Relaxed structures from a DFT study of these cases:
- an O vacancy near the interface of amorphous SiO2 on amorphous InGaZnO4
- an O vacancy with added 2 H near the interface of amorphous SiO2 on amorphous InGaZnO4

They can include metastable forms and reference structures, such as a clean host or a free molecule. Learned potentials proposed many of the starting structures, and made any amorphous part.

A periodic cell (Ga20H2In20O149Si35Zn20, charge +4), relaxed in r2SCAN:
246
Lattice="11 0 0 0 11 0 0 0 26.3236" pbc="T T T"
O 6.908 4.507 0.005
Si 9.328 10.05 0.14
O 4.719 10.231 0.116
O 7.637 9.962 0.246
O 6.75 1.864 0.418
Zn 8.892 2.077 0.427
O 9.845 0.501 0.48
Zn 0.481 5.761 0.527
O 1.575 7.432 0.498
O 4.673 3.704 0.578
Ga 6.256 0.13 0.712
O 2.12 2.453 0.707
O 2.049 10.342 0.788
In 5.431 5.768 0.919
O 9.58 5.965 1.002
O 6.655 7.444 1.15
O 10.02 9.001 1.191
In 8.642 7.532 1.85
Ga 0.916 8.719 1.829
Zn 3.016 3.848 1.89
O 9.167 3.164 2.026
In 1.823 0.954 2.136
O 1.103 4.716 2.157
O 5.977 10.822 2.49
Zn 4.526 9.403 2.614
O 4.282 5.404 2.655
Ga 10.745 3.595 2.799
O 2.68 8.458 2.815
Zn 7.873 2.402 3.128
O 10.971 7.477 3.065
O 0.67 10.261 3.123
O 6.064 2.854 3.29
O 3.418 10.939 3.323
O 3.184 2.562 3.385
O 0.556 2.07 3.463
O 8.139 8.565 3.607
Zn 3.643 6.991 3.697
Ga 5.503 4.524 3.779
O 6.973 5.644 3.799
Zn 0.824 5.91 3.798
Zn 7.349 10.287 3.789
In 4.957 1.223 3.947
O 8.497 0.862 4.132
Ga 2.174 9.823 4.129
O 5.103 8.251 4.228
O 10.356 4.509 4.437
In 10.562 0.611 4.632
Zn 6.81 7.435 4.742
In 9.927 8.187 4.717
O 2.385 6.149 4.918
Ga 2.399 2.2 5.019
In 8.411 4.961 5.16
O 6.143 10.934 5.268
O 1.635 0.557 5.429
O 4.742 4.641 5.463
O 2.561 9.007 5.693
O 10.431 9.858 5.746
O 4.108 1.883 5.822
O 8.52 6.958 5.777
O 7.296 3.311 5.856
Zn 4.975 9.301 5.914
O 0.119 7.019 6.073
In 7.751 1.225 6.21
Ga 3.083 4.97 6.246
O 9.924 1.847 6.324
O 1.765 3.525 6.25
Zn 10.761 3.612 6.254
Ga 1.832 7.505 6.454
Ga 5.586 3.589 6.759
O 6.158 8.017 6.988
O 9.387 4.843 7.207
In 1.872 10.475 7.239
Ga 4.4 0.97 7.442
Ga 9.906 6.699 7.433
O 2.857 6.339 7.457
O 4.156 10.15 7.492
O 6.011 1.868 7.571
Zn 9.945 9.845 7.597
O 8.086 10.649 7.575
O 3.856 3.868 7.83
O 6.399 4.907 7.902
Ga 7.44 8.943 7.901
O 2.68 1.251 8.227
O 1.459 8.636 8.163
Zn 10.144 1.617 8.312
Ga 2.174 3.033 8.262
Ga 8.024 4.127 8.295
Zn 5.644 6.683 8.346
O 9.108 8.163 8.255
O 0.184 10.995 8.529
O 8.343 2.355 8.684
O 0.34 3.242 8.663
O 0.179 6.22 8.82
Ga 6.639 1.544 9.351
In 2.126 7 9.358
O 4.228 7.652 9.435
O 4.981 0.635 9.587
Ga 10.69 4.687 9.63
O 6.795 9.162 9.644
In 4.682 9.605 9.612
Zn 4.564 4.191 9.668
O 8.812 4.734 9.949
Zn 0.784 9.737 10.028
O 2.731 3.108 10.141
O 6.082 3.169 10.197
O 6.26 6.289 10.416
In 3.193 1.183 10.532
O 3.381 5.602 10.572
O 2.691 10.22 10.746
O 7.509 0.88 10.868
In 8.262 9.928 10.871
Ga 7.938 6.01 11.047
O 1.286 8.04 11.097
O 10.27 10.519 11.117
Ga 4.676 6.84 11.176
O 0.409 4.921 11.337
In 7.704 2.941 11.451
Zn 2.282 4.315 11.551
O 9.062 7.304 11.64
O 4.639 8.55 11.997
Ga 10.491 0.878 12.335
O 9.429 2.396 12.33
In 0.084 6.873 12.361
O 3.793 1.605 12.476
O 7.649 4.816 12.456
In 2.589 8.988 12.65
O 0.868 2.045 12.821
Zn 10.712 3.734 12.761
O 7.502 9.45 12.796
O 4.44 5.918 13.023
O 6.102 2.684 13.334
Zn 8.482 7.901 13.446
O 5.845 0.096 13.515
O 2.429 4.289 13.525
O 2.071 6.961 13.46
Ga 5.695 9.115 13.458
Si 4.962 1.43 13.573
In 6.026 4.818 13.659
O 10.312 5.354 13.748
O 10.346 8.303 13.842
O 1.259 10.155 13.756
O 9.777 10.969 13.816
Zn 7.811 0.087 13.858
Si 3.045 5.767 13.935
H 6.87 2.444 14.033
In 2.368 2.197 14.16
O 6.672 7.579 14.308
Si 10.807 9.771 14.346
O 4.085 9.244 14.508
O 7.821 1.855 14.778
O 4.198 1.747 14.941
Si 9.843 5.452 15.28
O 3.502 5.722 15.486
O 8.696 6.569 15.531
O 6.461 5.208 15.559
Si 8.937 2.43 15.692
O 9.252 3.95 15.685
Si 7.05 6.695 15.66
O 10.535 9.894 15.959
Si 4.109 9.744 16.069
O 0.128 5.68 16.187
O 1.872 2.149 16.31
O 5.519 10.525 16.273
O 2.823 10.68 16.436
O 9.883 1.446 16.466
O 8.015 10.694 16.647
H 1.804 3.024 16.745
Si 9.619 10.83 16.889
O 4.493 3.737 16.955
Si 3.674 5.124 16.998
O 6.584 7.444 16.989
O 4.165 8.525 17.12
Si 6.574 0.148 17.312
O 6.391 1.781 17.33
Si 2.528 0.973 17.356
O 2.152 4.781 17.527
Si 0.675 5.489 17.692
Si 5.073 2.577 17.926
Si 5.222 7.562 17.888
O 4.452 6.139 17.971
O 3.87 1.49 18.068
O 0.757 6.966 18.314
O 1.379 0.767 18.435
O 10.019 10.643 18.415
O 10.68 4.491 18.483
O 6.443 10.608 18.811
Si 10.988 0.646 19.262
O 10.16 2.034 19.301
O 5.762 8.12 19.304
O 5.485 3.193 19.352
O 2.715 8.087 19.693
Si 10.42 3.551 19.794
Si 1.268 7.369 19.794
Si 5.903 9.611 19.973
O 3.205 3.982 20.352
O 4.393 9.967 20.432
O 0.268 8.401 20.533
O 1.411 5.98 20.591
O 0.308 0.048 20.697
O 0.758 3.463 20.667
Si 4.784 3.862 20.652
O 9.178 4.113 20.67
O 5.3 5.377 20.885
Si 3.407 8.812 20.981
Si 1.878 4.522 21.09
O 6.811 9.724 21.282
Si 0.683 9.678 21.47
O 2.255 9.558 21.818
O 4.114 7.641 21.851
O 5.029 2.972 21.971
Si 5.075 6.374 22.141
Si 8.873 3.953 22.262
O 7.589 3.018 22.495
O 6.534 6.941 22.462
O 2.048 4.621 22.675
O 6.144 0.809 22.847
Si 6.835 10.349 22.804
O 10.233 3.405 22.937
O 8.942 8.008 22.853
O 10.921 9.7 22.862
Si 6.166 2.405 22.973
O 8.594 5.379 23.026
O 8.42 10.588 23.101
Si 7.912 6.848 23.248
O 4.461 5.495 23.384
Si 9.472 9.423 23.459
Si 2.999 4.981 23.916
O 6.157 9.378 23.881
O 5.822 2.853 24.5
Si 10.606 3.396 24.516
O 2.399 6.261 24.722
O 0.753 2.29 24.774
O 3.013 3.616 24.805
O 7.635 6.884 24.858
O 9.657 9.352 25.048
O 2.992 0.849 25.137
O 2.849 9.016 25.052
O 9.136 3.123 25.206
O 10.928 4.869 25.157
Si 2.249 2.298 25.408
In 8.739 5.207 25.631
In 6.22 8.405 25.639
Si 2.779 7.508 25.689
Si 3.133 10.396 25.887
Si 5.973 3.179 26.076
O 4.334 7.234 26.177

A periodic cell (Ga20H2In20O149Si35Zn20, charge +4), relaxed in r2SCAN:
246
Lattice="11 0 0 0 11 0 0 0 26.3236" pbc="T T T"
O 6.903 4.526 -0.001
Si 9.335 10.072 0.126
O 7.642 9.983 0.236
O 4.693 10.259 0.166
O 6.748 1.887 0.429
Zn 8.895 2.096 0.422
O 9.846 0.521 0.491
Zn 0.489 5.776 0.507
O 1.59 7.444 0.518
O 4.67 3.726 0.592
Ga 6.257 0.147 0.708
O 2.1 2.471 0.701
O 2.021 10.349 0.791
In 5.449 5.787 0.935
O 9.594 5.971 1.008
O 6.695 7.449 1.154
O 10.034 9.018 1.169
Ga 0.925 8.754 1.824
Zn 3.02 3.871 1.875
In 8.68 7.549 1.867
O 9.191 3.172 2.029
In 1.811 0.976 2.129
O 1.115 4.745 2.158
O 5.988 10.854 2.492
Zn 4.52 9.442 2.598
O 4.294 5.437 2.666
Ga 10.757 3.629 2.806
O 2.674 8.492 2.834
Zn 7.887 2.417 3.12
O 10.961 7.512 3.065
O 0.667 10.298 3.133
O 6.091 2.888 3.32
O 3.413 10.975 3.31
O 3.204 2.6 3.373
O 0.584 2.114 3.492
O 8.154 8.595 3.617
Zn 3.657 7.027 3.699
Ga 5.506 4.555 3.793
O 6.98 5.672 3.826
Zn 0.836 5.951 3.787
Zn 7.347 10.311 3.795
In 4.957 1.257 3.93
O 8.506 0.883 4.141
Ga 2.177 9.865 4.142
O 5.113 8.29 4.225
O 10.358 4.546 4.44
In 10.571 0.644 4.641
In 9.939 8.227 4.731
Zn 6.82 7.468 4.752
O 2.391 6.185 4.92
Ga 2.389 2.243 4.994
In 8.418 4.991 5.179
O 6.133 10.975 5.264
O 1.657 0.588 5.433
O 4.742 4.665 5.472
O 2.578 9.05 5.71
O 4.11 1.93 5.809
O 8.538 6.991 5.791
O 10.485 9.888 5.762
O 7.306 3.342 5.914
Zn 4.989 9.331 5.92
O 0.139 7.061 6.079
In 7.749 1.254 6.209
O 1.773 3.554 6.247
O 9.935 1.884 6.323
Zn 10.777 3.646 6.253
Ga 3.083 4.995 6.25
Ga 1.855 7.534 6.445
Ga 5.577 3.607 6.773
O 6.169 8.043 6.992
O 9.407 4.881 7.228
In 1.857 10.505 7.249
Ga 4.38 0.99 7.395
Ga 9.927 6.74 7.438
O 2.888 6.382 7.453
O 4.191 10.177 7.518
O 8.089 10.661 7.531
O 5.989 1.858 7.596
Zn 9.944 9.898 7.599
O 3.853 3.893 7.838
O 6.388 4.949 7.892
Ga 7.46 8.959 7.903
O 2.698 1.254 8.247
O 1.476 8.678 8.201
Zn 10.149 1.661 8.312
Ga 2.207 3.037 8.294
Ga 8.01 4.166 8.279
O 9.138 8.204 8.262
Zn 5.651 6.725 8.368
O 0.179 0.036 8.549
O 8.365 2.412 8.684
O 0.382 3.265 8.684
O 0.208 6.253 8.813
Ga 6.607 1.529 9.363
In 2.166 7.022 9.36
O 4.243 7.685 9.478
Ga 10.697 4.722 9.607
O 6.835 9.176 9.649
In 4.733 9.624 9.625
Zn 4.626 4.202 9.661
O 4.97 0.639 9.753
O 8.821 4.754 9.969
Zn 0.781 9.708 10.013
O 6.151 3.196 10.137
O 2.818 3.09 10.179
O 6.288 6.318 10.39
O 3.434 5.614 10.549
In 3.13 1.155 10.627
O 7.66 0.879 10.737
O 2.635 10.194 10.817
In 8.302 9.924 10.897
Ga 7.897 5.975 11.147
O 1.293 8.012 11.121
Ga 4.736 6.811 11.228
O 10.331 10.454 11.186
In 7.912 2.988 11.251
O 0.432 4.934 11.304
Zn 2.303 4.369 11.492
O 9.053 7.271 11.687
O 4.715 8.547 12.015
Ga 10.563 0.891 12.307
O 9.537 2.41 12.317
In 0.087 6.843 12.365
O 7.533 4.747 12.478
O 3.809 1.213 12.628
In 2.663 8.921 12.612
O 1.055 1.964 12.661
O 6.461 2.356 12.846
Zn 10.881 3.69 12.753
O 7.546 9.525 12.843
O 4.503 5.837 13.049
Si 5.175 1.455 13.453
O 2.368 4.36 13.459
O 2.128 6.991 13.457
Zn 8.469 7.886 13.461
Ga 5.724 9.114 13.514
H 7.169 2.248 13.598
In 5.894 4.393 13.73
O 10.379 5.307 13.727
O 5.859 0.063 13.85
O 10.36 8.316 13.831
Si 3.089 5.779 13.937
O 9.906 10.997 13.856
Zn 7.879 0.019 14.065
In 2.536 2.345 14.11
O 1.355 9.976 14.143
O 6.674 7.638 14.322
O 4.67 2.642 14.467
O 4.081 9.136 14.523
Si 10.734 9.728 14.476
O 7.891 1.871 14.742
H 1.892 10.212 14.962
Si 9.87 5.434 15.248
O 8.683 6.531 15.4
O 6.441 5.165 15.488
O 3.468 5.69 15.501
Si 7.032 6.637 15.587
Si 8.983 2.428 15.693
O 9.314 3.94 15.697
O 1.878 1.919 15.943
Si 4.096 9.599 16.097
O 10.389 9.822 16.054
O 0.114 5.742 16.183
O 2.747 10.501 16.324
O 5.412 10.486 16.362
O 9.828 1.411 16.534
O 7.921 10.7 16.631
O 4.359 3.692 16.977
Si 3.623 5.122 17.036
O 6.632 7.366 16.959
Si 9.513 10.822 16.976
Si 2.397 0.945 17.109
O 4.178 8.389 17.137
O 6.274 1.76 17.335
Si 6.487 0.143 17.35
O 2.134 4.981 17.654
Si 0.615 5.536 17.707
O 3.746 1.373 17.898
Si 4.913 2.507 17.915
Si 5.295 7.468 17.89
O 4.55 6.045 17.985
O 1.231 0.724 18.182
O 0.547 7.009 18.359
O 10.629 4.499 18.464
O 9.891 10.644 18.504
O 6.438 10.6 18.85
Si 10.981 0.658 19.206
O 10.159 2.042 19.304
O 5.822 8.082 19.287
O 5.29 3.064 19.375
O 2.6 8.06 19.665
Si 10.399 3.564 19.779
Si 1.125 7.401 19.81
Si 5.88 9.571 19.976
O 3.167 4.152 20.425
O 4.345 9.888 20.37
O 0.175 8.478 20.546
O 0.469 0.102 20.615
O 0.733 3.499 20.665
Si 4.726 3.849 20.672
O 9.141 4.101 20.654
O 1.248 6.04 20.661
O 5.41 5.304 20.895
Si 3.354 8.746 20.936
Si 1.795 4.6 21.129
O 6.741 9.707 21.314
Si 0.686 9.734 21.452
O 4.094 7.559 21.753
O 2.238 9.486 21.836
O 4.944 2.957 21.997
Si 5.088 6.336 22.107
Si 8.83 3.96 22.243
O 7.527 3.05 22.489
O 6.509 6.969 22.488
O 1.954 4.664 22.723
O 8.94 8.043 22.843
O 10.871 9.843 22.812
Si 6.775 10.358 22.821
O 6.093 0.82 22.851
O 10.184 3.403 22.928
Si 6.114 2.417 22.976
O 8.583 5.403 22.99
O 8.356 10.608 23.116
Si 7.915 6.872 23.23
O 4.431 5.475 23.343
Si 9.452 9.474 23.437
Si 2.978 4.985 23.915
O 6.096 9.406 23.916
O 5.797 2.859 24.513
Si 10.587 3.414 24.498
O 0.735 2.308 24.762
O 3.007 3.615 24.797
O 2.424 6.26 24.763
O 7.659 6.905 24.847
O 9.669 9.397 25.025
O 2.968 0.853 25.144
O 10.917 4.888 25.139
O 2.855 9.023 25.068
O 9.124 3.148 25.209
Si 2.228 2.307 25.399
In 8.739 5.23 25.633
In 6.248 8.405 25.646
Si 2.798 7.518 25.712
Si 3.121 10.406 25.9
Si 5.965 3.197 26.081
O 4.354 7.26 26.204

A periodic cell (Ga20H2In20O149Si35Zn20, charge +4), relaxed in r2SCAN:
246
Lattice="11 0 0 0 11 0 0 0 26.3236" pbc="T T T"
O 6.893 4.556 0.004
Si 9.32 10.098 0.134
O 7.626 9.996 0.228
O 4.694 10.278 0.18
O 6.735 1.917 0.425
O 9.81 0.553 0.491
Zn 8.881 2.144 0.483
Zn 0.483 5.793 0.519
O 1.569 7.473 0.518
O 4.658 3.767 0.598
Ga 6.263 0.179 0.711
O 2.131 2.504 0.72
O 2.026 10.386 0.817
In 5.427 5.811 0.939
O 9.586 6.021 0.992
O 6.662 7.482 1.167
O 10.019 9.058 1.197
Ga 0.919 8.771 1.835
Zn 3.031 3.886 1.919
In 8.656 7.574 1.863
O 9.167 3.253 2.062
In 1.872 1.012 2.158
O 1.123 4.771 2.17
O 6.026 10.872 2.495
Zn 4.571 9.447 2.575
O 4.303 5.452 2.7
Ga 10.758 3.655 2.823
O 2.697 8.499 2.814
O 10.98 7.537 3.085
Zn 7.875 2.511 3.189
O 6.047 2.922 3.242
O 0.696 10.287 3.178
O 3.47 10.977 3.331
O 0.575 2.113 3.427
O 3.212 2.582 3.416
O 8.154 8.584 3.629
Zn 3.668 7.048 3.705
Ga 5.529 4.576 3.817
Zn 0.85 5.97 3.795
Zn 7.434 10.347 3.756
O 6.989 5.697 3.905
In 5.012 1.269 3.957
O 8.542 0.938 4.102
Ga 2.238 9.851 4.124
O 5.118 8.317 4.209
O 10.383 4.595 4.458
In 10.616 0.651 4.591
In 9.959 8.251 4.744
Zn 6.838 7.495 4.764
O 2.399 6.215 4.95
Ga 2.458 2.228 5.07
In 8.44 4.997 5.26
O 6.234 10.99 5.251
O 1.68 0.585 5.469
O 4.745 4.638 5.512
O 7.303 3.295 5.725
O 2.597 9.075 5.713
O 8.608 7 5.846
O 10.084 10.004 5.756
O 4.176 1.923 5.885
Zn 5.075 9.431 5.858
O 0.193 7.172 6.137
In 7.898 1.261 6.192
O 10.063 1.91 6.239
O 1.819 3.586 6.197
Ga 3.074 4.961 6.234
Zn 10.837 3.706 6.263
Ga 1.94 7.546 6.467
Ga 5.647 3.523 6.71
O 6.204 8.056 6.876
O 9.391 4.846 7.288
In 2.016 10.522 7.282
O 3.158 6.424 7.4
Ga 9.932 6.724 7.43
Ga 4.513 0.991 7.518
O 6.125 1.844 7.528
O 4.265 10.164 7.515
Zn 9.906 9.96 7.649
O 6.374 4.939 7.84
O 7.896 10.711 7.8
Zn 5.211 6.685 7.855
Ga 7.453 8.851 7.962
O 3.89 3.878 8.069
Zn 10.407 1.697 8.208
O 1.657 8.654 8.221
O 9.186 8.233 8.285
O 2.841 1.252 8.38
O 8.573 2.253 8.412
Ga 7.96 4.027 8.481
O 0.285 10.998 8.496
Ga 2.337 3.025 8.632
O 0.498 3.318 8.684
O 0.321 6.243 8.75
Ga 7.089 1.167 9.097
In 2.245 6.978 9.382
Zn 5.164 4.387 9.547
O 4.373 7.539 9.479
O 5.246 0.556 9.649
Ga 10.727 4.756 9.587
In 4.8 9.511 9.64
O 6.856 8.894 9.718
O 6.644 3.119 9.784
O 8.89 4.818 9.929
Zn 0.929 9.686 9.97
O 2.517 2.838 10.543
O 3.335 5.574 10.597
O 7.815 0.591 10.736
In 3.523 1.089 10.691
O 6.169 5.791 10.697
O 2.862 10.129 10.737
In 8.397 9.548 10.941
O 1.361 8.04 11.131
O 10.4 10.26 11.121
Ga 7.911 5.784 11.21
Ga 4.705 6.683 11.301
O 0.321 4.981 11.356
In 7.655 2.567 11.489
Zn 2.21 4.418 11.592
O 8.948 7.231 11.712
H 1.394 2.132 11.785
O 9.656 2.383 11.893
O 4.77 8.445 12.019
Ga 10.487 0.788 12.114
O 5.805 2.477 12.422
In 0.137 6.919 12.382
O 1.091 1.659 12.591
Zn 10.004 4.061 12.594
O 7.834 4.474 12.574
In 2.739 8.939 12.62
O 3.636 0.974 12.822
O 7.595 9.454 12.907
O 4.526 5.705 13.118
Si 5.078 1.423 13.449
O 2.186 6.959 13.433
O 2.342 4.317 13.547
Ga 5.764 9.092 13.502
Zn 8.459 7.809 13.571
O 5.918 0.079 13.704
O 9.891 0.051 13.741
In 5.946 4.198 13.736
O 10.321 5.483 13.782
O 10.342 8.36 13.799
Zn 7.865 0.139 13.914
Si 3.105 5.731 13.98
O 1.338 9.989 14.105
In 2.508 2.327 14.167
O 6.596 7.574 14.329
Si 10.709 9.792 14.409
O 7.878 2.047 14.457
O 4.087 9.178 14.482
O 4.654 2.493 14.604
H 1.861 10.24 14.926
Si 9.817 5.508 15.311
O 6.46 5.087 15.451
O 8.618 6.594 15.462
Si 8.86 2.503 15.575
O 3.42 5.741 15.559
Si 6.949 6.591 15.597
O 9.261 4.003 15.679
O 1.761 1.917 15.955
O 10.335 9.925 15.975
Si 4.069 9.641 16.06
O 0.066 5.799 16.23
O 2.712 10.53 16.288
O 5.37 10.553 16.296
O 9.687 1.492 16.448
O 7.858 10.741 16.578
Si 9.444 10.903 16.907
O 4.327 3.749 17.001
O 6.534 7.291 16.973
Si 2.35 0.955 17.103
Si 3.55 5.152 17.082
O 4.153 8.444 17.112
Si 6.439 0.188 17.308
O 6.243 1.808 17.303
O 2.062 4.954 17.681
Si 0.567 5.565 17.749
O 3.71 1.407 17.861
Si 4.881 2.539 17.903
Si 5.215 7.495 17.906
O 4.421 6.104 18.053
O 1.21 0.716 18.198
O 0.544 7.045 18.381
O 9.834 10.705 18.431
O 10.553 4.558 18.503
O 6.378 10.637 18.805
Si 10.928 0.676 19.183
O 10.134 2.075 19.28
O 5.774 8.131 19.28
O 5.266 3.067 19.374
O 2.587 8.113 19.679
Si 10.352 3.588 19.794
Si 1.127 7.426 19.832
Si 5.848 9.623 19.961
O 3.13 4.103 20.429
O 4.322 9.948 20.383
O 0.374 0.101 20.598
O 0.158 8.474 20.581
O 0.686 3.526 20.677
Si 4.699 3.855 20.671
O 9.1 4.102 20.689
O 1.279 6.055 20.658
O 5.34 5.333 20.875
Si 3.335 8.803 20.952
Si 1.777 4.601 21.135
O 6.728 9.762 21.289
Si 0.648 9.758 21.458
O 4.083 7.615 21.764
O 2.209 9.549 21.835
O 4.946 2.979 22.001
Si 5.06 6.369 22.095
Si 8.816 3.966 22.282
O 7.521 3.049 22.533
O 6.504 6.965 22.453
O 1.939 4.677 22.727
O 10.844 9.866 22.825
Si 6.75 10.372 22.818
O 6.066 0.834 22.88
O 8.923 8.053 22.858
Si 6.096 2.432 22.997
O 10.175 3.414 22.959
O 8.567 5.411 23.032
O 8.328 10.613 23.134
Si 7.888 6.885 23.237
O 4.409 5.513 23.338
Si 9.43 9.485 23.454
Si 2.96 5.018 23.916
O 6.066 9.394 23.888
O 5.764 2.889 24.525
Si 10.584 3.429 24.53
O 0.737 2.331 24.796
O 2.999 3.653 24.805
O 2.403 6.3 24.754
O 7.614 6.927 24.85
O 9.662 9.407 25.041
O 2.841 9.06 25.082
O 2.976 0.885 25.162
O 9.124 3.169 25.247
O 10.916 4.91 25.152
Si 2.237 2.341 25.42
In 8.728 5.256 25.629
In 6.219 8.433 25.647
Si 2.778 7.549 25.714
Si 3.118 10.438 25.918
Si 5.952 3.228 26.091
O 4.331 7.283 26.21

A periodic cell (Ga20H2In20O149Si35Zn20, charge +4), relaxed in r2SCAN:
246
Lattice="11 0 0 0 11 0 0 0 26.3236" pbc="T T T"
O 6.857 4.557 0.015
Si 9.271 10.096 0.157
O 4.673 10.288 0.154
O 7.58 9.989 0.252
O 6.692 1.914 0.393
O 9.752 0.559 0.482
Zn 8.838 2.16 0.517
Zn 0.447 5.807 0.538
O 1.533 7.49 0.512
O 4.613 3.769 0.575
Ga 6.226 0.188 0.719
O 2.12 2.512 0.738
O 2.011 10.4 0.833
In 5.372 5.815 0.908
O 9.548 6.046 0.996
O 6.592 7.495 1.175
O 9.975 9.067 1.23
Ga 0.896 8.77 1.845
Zn 3.016 3.885 1.948
In 8.587 7.574 1.869
O 9.125 3.291 2.078
In 1.877 1.019 2.188
O 1.106 4.776 2.171
O 6.016 10.855 2.503
Zn 4.595 9.418 2.614
O 4.31 5.439 2.698
Ga 10.738 3.657 2.817
O 2.727 8.475 2.807
O 0.009 7.53 3.098
O 6.028 2.904 3.194
O 0.705 10.261 3.202
Zn 7.876 2.542 3.265
O 3.476 10.971 3.344
O 0.515 2.09 3.384
O 3.173 2.582 3.463
O 8.145 8.562 3.649
Zn 3.684 7.024 3.724
Zn 7.454 10.336 3.744
Ga 5.574 4.572 3.789
Zn 0.872 5.962 3.812
O 7.036 5.689 3.913
In 5.026 1.257 3.971
O 8.55 0.93 4.088
Ga 2.26 9.813 4.111
O 5.133 8.285 4.24
O 10.412 4.586 4.474
In 10.62 0.647 4.601
In 9.971 8.245 4.743
Zn 6.859 7.471 4.813
O 2.424 6.175 4.972
Ga 2.51 2.205 5.147
In 8.459 4.984 5.315
O 6.261 10.961 5.258
O 1.654 0.6 5.493
O 4.811 4.614 5.48
O 7.349 3.244 5.644
O 2.622 9.072 5.713
O 9.97 10.02 5.735
O 4.212 1.853 5.9
O 8.654 6.978 5.869
Zn 5.101 9.4 5.88
O 0.226 7.21 6.146
In 7.902 1.199 6.175
Zn 10.866 3.698 6.237
O 10.047 1.916 6.266
O 1.876 3.562 6.337
Ga 3.175 4.969 6.261
Ga 1.981 7.539 6.491
Ga 5.75 3.583 6.74
O 6.263 8.056 6.902
O 9.483 4.82 7.329
In 2.087 10.524 7.283
O 3.207 6.438 7.417
Ga 9.979 6.718 7.441
O 6.229 1.883 7.533
O 4.305 10.166 7.517
Ga 4.614 0.99 7.559
Zn 9.952 9.954 7.636
O 6.561 4.979 7.775
O 4.043 3.935 7.927
Zn 5.353 6.63 7.939
O 7.944 10.752 7.864
Ga 7.498 8.877 7.986
Zn 10.484 1.7 8.192
O 1.706 8.649 8.222
O 2.886 1.277 8.348
O 9.227 8.237 8.289
O 0.339 10.987 8.449
Ga 2.452 3.075 8.462
Ga 8.02 4.05 8.589
O 8.706 2.29 8.658
O 0.386 6.228 8.743
O 0.63 3.231 8.874
Ga 7.136 1.233 9.162
In 2.3 6.984 9.402
O 4.449 7.57 9.456
O 5.263 0.598 9.589
Ga 10.83 4.747 9.605
In 4.817 9.548 9.643
O 6.885 8.94 9.737
O 6.672 3.171 9.835
Zn 5 4.211 9.758
Zn 0.925 9.631 9.919
O 9.001 4.804 10.02
O 3.181 3.093 10.311
In 3.495 1.125 10.637
O 3.412 5.651 10.643
O 6.223 5.806 10.731
O 2.842 10.173 10.677
H 9.908 2.298 10.75
O 7.719 0.655 10.875
In 8.393 9.633 10.959
O 10.397 10.29 11.019
O 1.347 8.008 11.115
O 0.579 4.933 11.33
Ga 7.966 5.732 11.285
Ga 4.78 6.773 11.261
In 7.619 2.611 11.625
Zn 2.452 4.301 11.596
O 9.774 2.277 11.715
O 8.992 7.18 11.768
O 4.681 8.5 12.012
Ga 10.796 0.542 12.285
O 5.646 2.547 12.366
In 0.121 6.855 12.381
O 7.749 4.453 12.642
In 2.624 9.033 12.626
O 0.973 1.921 12.703
Zn 10.927 3.655 12.662
O 3.442 1.133 12.775
H 1.893 1.616 12.923
O 7.477 9.402 12.859
O 4.516 5.813 13.154
Si 4.905 1.47 13.369
O 2.122 7.019 13.498
Ga 5.661 9.097 13.507
O 1.07 10.187 13.527
O 5.761 0.113 13.563
O 2.409 4.344 13.618
Zn 8.419 7.83 13.569
Zn 7.72 0.138 13.739
In 5.922 4.273 13.677
O 10.406 5.207 13.704
O 9.698 10.954 13.675
O 10.321 8.253 13.864
Si 3.097 5.84 13.978
O 7.893 2.036 14.275
Si 10.695 9.76 14.299
O 6.542 7.622 14.4
O 3.992 9.198 14.49
O 4.791 2.483 14.659
In 2.9 3.032 15.171
Si 9.807 5.378 15.192
O 8.597 6.467 15.271
Si 8.828 2.446 15.454
O 6.329 5.098 15.467
O 3.374 5.68 15.584
Si 6.949 6.56 15.578
O 9.181 3.942 15.673
O 10.385 9.935 15.892
Si 4.025 9.617 16.077
O 1.724 1.831 16.166
O 0.01 5.713 16.181
O 9.662 1.458 16.339
O 5.325 10.571 16.251
O 2.697 10.403 16.544
O 7.831 10.74 16.52
Si 9.437 10.871 16.806
O 4.128 3.697 16.994
O 6.692 7.2 17.03
O 4.294 8.349 17.032
Si 3.524 5.231 17.156
Si 6.416 0.18 17.256
Si 2.325 0.811 17.281
O 6.192 1.811 17.284
O 2.024 5.059 17.708
Si 0.473 5.576 17.724
Si 4.848 2.511 17.936
Si 5.343 7.463 17.896
O 3.698 1.38 17.966
O 4.521 6.066 18.072
O 9.794 10.687 18.343
O 1.217 0.627 18.412
O 0.41 7.053 18.354
O 10.523 4.521 18.481
O 6.363 10.632 18.758
Si 10.816 0.628 19.214
O 10.057 2.052 19.252
O 5.26 3.174 19.327
O 5.832 8.12 19.28
O 2.508 8.082 19.623
Si 10.311 3.556 19.778
Si 1.044 7.403 19.799
Si 5.833 9.63 19.927
O 4.28 9.919 20.268
O 3.096 4.089 20.415
O 0.657 3.476 20.648
O 1.216 6.009 20.583
O 0.095 8.43 20.594
O 0.096 0.053 20.672
Si 4.672 3.891 20.667
O 9.085 4.101 20.687
O 5.283 5.375 20.866
Si 3.27 8.812 20.868
Si 1.726 4.575 21.107
O 6.673 9.806 21.272
Si 0.559 9.725 21.469
O 4.016 7.647 21.722
O 2.155 9.608 21.721
O 4.949 2.981 21.962
Si 4.991 6.406 22.087
Si 8.794 3.973 22.282
O 7.511 3.039 22.52
O 6.434 6.988 22.462
O 1.881 4.689 22.697
Si 6.743 10.387 22.811
O 6.056 0.846 22.9
O 8.863 8.04 22.869
O 10.854 9.754 22.894
Si 6.082 2.444 22.99
O 10.153 3.439 22.974
O 8.503 5.414 23.016
O 8.333 10.606 23.096
Si 7.82 6.881 23.245
O 4.332 5.536 23.312
Si 9.397 9.456 23.476
Si 2.887 5.04 23.9
O 6.073 9.401 23.879
O 5.731 2.933 24.501
Si 10.544 3.439 24.55
O 2.332 6.332 24.723
O 0.696 2.34 24.825
O 2.936 3.68 24.796
O 7.547 6.912 24.857
O 2.798 9.084 25.077
O 9.588 9.385 25.067
O 2.943 0.905 25.166
O 10.876 4.92 25.17
O 9.085 3.175 25.261
Si 2.202 2.36 25.437
In 8.689 5.262 25.645
In 6.171 8.453 25.65
Si 2.728 7.568 25.695
Si 3.089 10.456 25.921
Si 5.915 3.234 26.079
O 4.285 7.282 26.169
